Relaxed structures: Pm-3m Sr3SnO(110) on Pm-3m Ni3Si(110)

1 cell of Sr3SnO(110) on 2 of Ni3Si(110), with [001] along [1-10]; the film is strained by −4.7% and −4.7% in the plane and +2.5% along its normal. The learned potential PET-MAD placed the film on the substrate, for up to three pairs of terminations. DFT then relaxed up to 6 Å on each side of the interface, with the rest of the substrate held and the rest of the film rigid, and the same atoms of each slab alone.

The interface (30 Ni, 4 O, 10 Si, 4 Sn and 12 Sr atoms), relaxed in r2SCAN+rVV10:
60
Lattice="0 4.8902 0 -6.9158 0 0 0 0 40.32" pbc="T T F"
Ni -5.186 4.085 6.588
Ni -1.728 4.085 6.588
Ni -6.915 2.481 7.567
Ni -3.457 2.481 7.567
Si -6.915 0.057 7.67
Si -3.457 0.057 7.67
Ni -5.187 1.178 8.697
Ni -1.73 1.178 8.697
Ni -5.187 3.602 8.864
Ni -1.729 3.602 8.864
Ni -3.459 0.012 10.029
Ni -0.001 0.012 10.029
Si -6.913 2.437 10.007
Si -3.455 2.437 10.007
Ni -5.187 1.244 11.209
Ni -1.729 1.244 11.209
Ni -5.187 3.684 11.258
Ni -1.729 3.684 11.258
Si -3.458 0 12.451
Si 0 0 12.451
Ni -3.458 2.445 12.451
Ni 0 2.445 12.451
Ni -1.723 1.226 13.678
Ni -5.197 1.251 13.702
Ni -5.178 3.687 13.659
Ni -1.741 3.663 13.687
Ni -3.468 0.043 14.882
Si -6.911 2.458 14.903
Si -3.461 2.454 14.856
Ni -6.911 4.885 14.875
Ni -5.217 3.619 16.077
Ni -1.711 3.69 16.139
Ni -1.595 1.234 16.187
Ni -5.311 1.171 16.265
Si -3.411 0.103 17.129
Ni -3.437 2.393 17.157
Si -0.05 4.824 17.387
Ni -0.043 2.541 17.518
Ni -4.932 3.878 18.393
Ni -2.203 3.825 18.577
Sr -4.896 1.42 19.613
Sr -0.094 3.847 20.755
Sn -3.388 3.873 20.991
O -6.695 1.413 21.297
Sr -1.642 1.419 22.795
Sr -5.187 1.422 23.087
O -3.333 1.427 24.824
Sn -6.83 3.87 24.838
Sr -3.308 3.871 24.794
Sr -5.062 1.426 26.673
Sr -1.603 1.425 26.672
O -6.79 1.425 28.54
Sr -6.763 3.871 28.538
Sn -3.362 3.872 28.488
Sr -1.728 1.427 30.286
Sr -5.078 1.427 30.53
Sn -6.857 3.873 32.093
O -3.112 1.428 32.349
Sr -3.547 3.873 32.628
Sr -1.097 1.428 33.744

The strained slab of Pm-3m Sr3SnO(110) alone (4 O, 4 Sn and 12 Sr atoms), relaxed in r2SCAN+rVV10:
20
Lattice="0 4.8902 0 -6.9158 0 0 0 0 28" pbc="T T F"
Sr -4.585 1.454 6.936
Sr -0.082 3.899 8.201
O -6.563 1.454 8.39
Sn -3.415 3.899 8.584
Sr -1.622 1.454 10.186
Sr -5.17 1.453 10.392
Sn -6.841 3.898 12.147
Sr -3.331 3.898 12.146
O -3.331 1.453 12.153
Sr -5.072 1.453 14.005
Sr -1.612 1.452 14.004
Sn -3.372 3.899 15.821
O -6.799 1.452 15.873
Sr -6.772 3.898 15.871
Sr -1.737 1.454 17.619
Sr -5.087 1.454 17.863
Sn -6.867 3.9 19.426
O -3.122 1.455 19.681
Sr -3.557 3.9 19.961
Sr -1.106 1.455 21.076

The interface (30 Ni, 4 O, 10 Si, 4 Sn and 12 Sr atoms), relaxed in r2SCAN+rVV10:
60
Lattice="0 4.8902 0 -6.9158 0 0 0 0 40.32" pbc="T T F"
Ni -3.458 0.004 6.796
Ni -0.001 0.004 6.796
Si -3.457 2.448 6.894
Si 0 2.448 6.894
Ni -5.187 1.234 7.904
Ni -1.729 1.234 7.904
Ni -5.188 3.662 7.904
Ni -1.73 3.662 7.904
Si -6.914 0.002 9.16
Si -3.456 0.002 9.16
Ni -3.458 2.447 9.211
Ni 0 2.447 9.211
Ni -5.187 1.218 10.384
Ni -1.73 1.218 10.384
Ni -5.187 3.673 10.384
Ni -1.729 3.673 10.384
Ni -3.458 0 11.605
Ni 0 0 11.605
Si -3.458 2.445 11.605
Si 0 2.445 11.605
Ni -5.163 1.242 12.808
Ni -1.752 1.222 12.812
Ni -1.716 3.661 12.812
Ni -5.203 3.691 12.859
Si -6.913 0.005 14.043
Ni -6.913 2.391 14.045
Si -3.45 4.879 14.045
Ni -3.466 2.499 14.074
Ni -5.13 1.16 15.231
Ni -1.772 1.213 15.219
Ni -1.65 3.676 15.23
Ni -5.296 3.607 15.354
Ni -6.894 0.122 16.538
Si -3.486 2.515 16.492
Ni -3.509 4.721 16.485
Si -6.861 2.39 16.559
Ni -1.977 1.211 17.525
Ni -4.965 1.283 17.637
Ni -1.585 3.61 17.574
Ni -5.387 3.654 17.934
Sr -0.253 0.968 19.489
Sr -2.701 3.436 20.174
Sn -5.816 3.422 20.907
O -2.234 0.988 20.952
Sr -4.022 0.987 22.546
Sr -0.739 0.98 22.806
Sr -5.733 3.425 24.507
O -5.769 0.98 24.571
Sn -2.327 3.424 24.636
Sr -4.028 0.98 26.419
Sr -0.572 0.98 26.42
Sn -5.788 3.426 28.236
O -2.299 0.979 28.288
Sr -2.272 3.425 28.286
Sr -4.153 0.981 30.034
Sr -0.587 0.981 30.279
Sn -2.367 3.427 31.841
O -5.538 0.982 32.097
Sr -5.973 3.427 32.376
Sr -3.522 0.982 33.492

The interface (30 Ni, 4 O, 10 Si, 4 Sn and 12 Sr atoms), relaxed in r2SCAN+rVV10:
60
Lattice="0 4.8902 0 -6.9158 0 0 0 0 40.32" pbc="T T F"
Ni -5.186 1.194 6.602
Ni -1.728 1.194 6.602
Ni -5.185 3.703 6.601
Ni -1.727 3.703 6.601
Si -6.913 0.003 7.66
Si -3.455 0.003 7.66
Ni -3.457 2.448 7.742
Ni 0.001 2.448 7.742
Ni -5.187 1.224 8.963
Ni -1.729 1.224 8.963
Ni -5.186 3.669 8.964
Ni -1.728 3.669 8.964
Ni -3.458 0.001 10.155
Ni 0 0.001 10.155
Si -6.913 2.446 10.156
Si -3.455 2.446 10.156
Ni -5.187 1.223 11.376
Ni -1.729 1.223 11.376
Ni -5.187 3.668 11.376
Ni -1.729 3.668 11.376
Si -6.912 0 12.564
Si -3.46 0 12.566
Ni -3.456 2.445 12.597
Ni 0 2.445 12.612
Ni -5.186 1.229 13.822
Ni -1.728 1.225 13.826
Ni -5.185 3.662 13.82
Ni -1.728 3.665 13.826
Ni -3.454 0 14.995
Si -3.437 2.444 15.004
Ni -0.001 4.889 14.989
Si -0.024 2.444 15.07
Ni -5.201 1.243 16.297
Ni -1.714 1.216 16.332
Ni -5.199 3.643 16.294
Ni -1.716 3.671 16.33
Si -3.536 4.888 17.247
Si -6.843 4.886 17.276
Ni -3.443 2.443 17.445
Ni -0.008 2.447 17.584
Sr -1.812 0.032 19.682
Sr -4.421 2.474 20.287
O -3.895 0.031 21.103
Sn -0.636 2.476 21.445
Sr -5.679 0.03 22.817
Sr -2.416 0.029 23.049
Sr -0.502 2.475 24.829
O -0.534 0.03 24.904
Sn -3.996 2.475 24.968
Sr -5.709 0.029 26.715
Sr -2.252 0.03 26.716
Sn -0.553 2.476 28.532
O -3.98 0.029 28.584
Sr -3.953 2.475 28.582
Sr -5.834 0.03 30.33
Sr -2.268 0.03 30.574
Sn -4.048 2.476 32.137
O -0.303 0.032 32.392
Sr -0.738 2.477 32.672
Sr -5.203 0.031 33.787
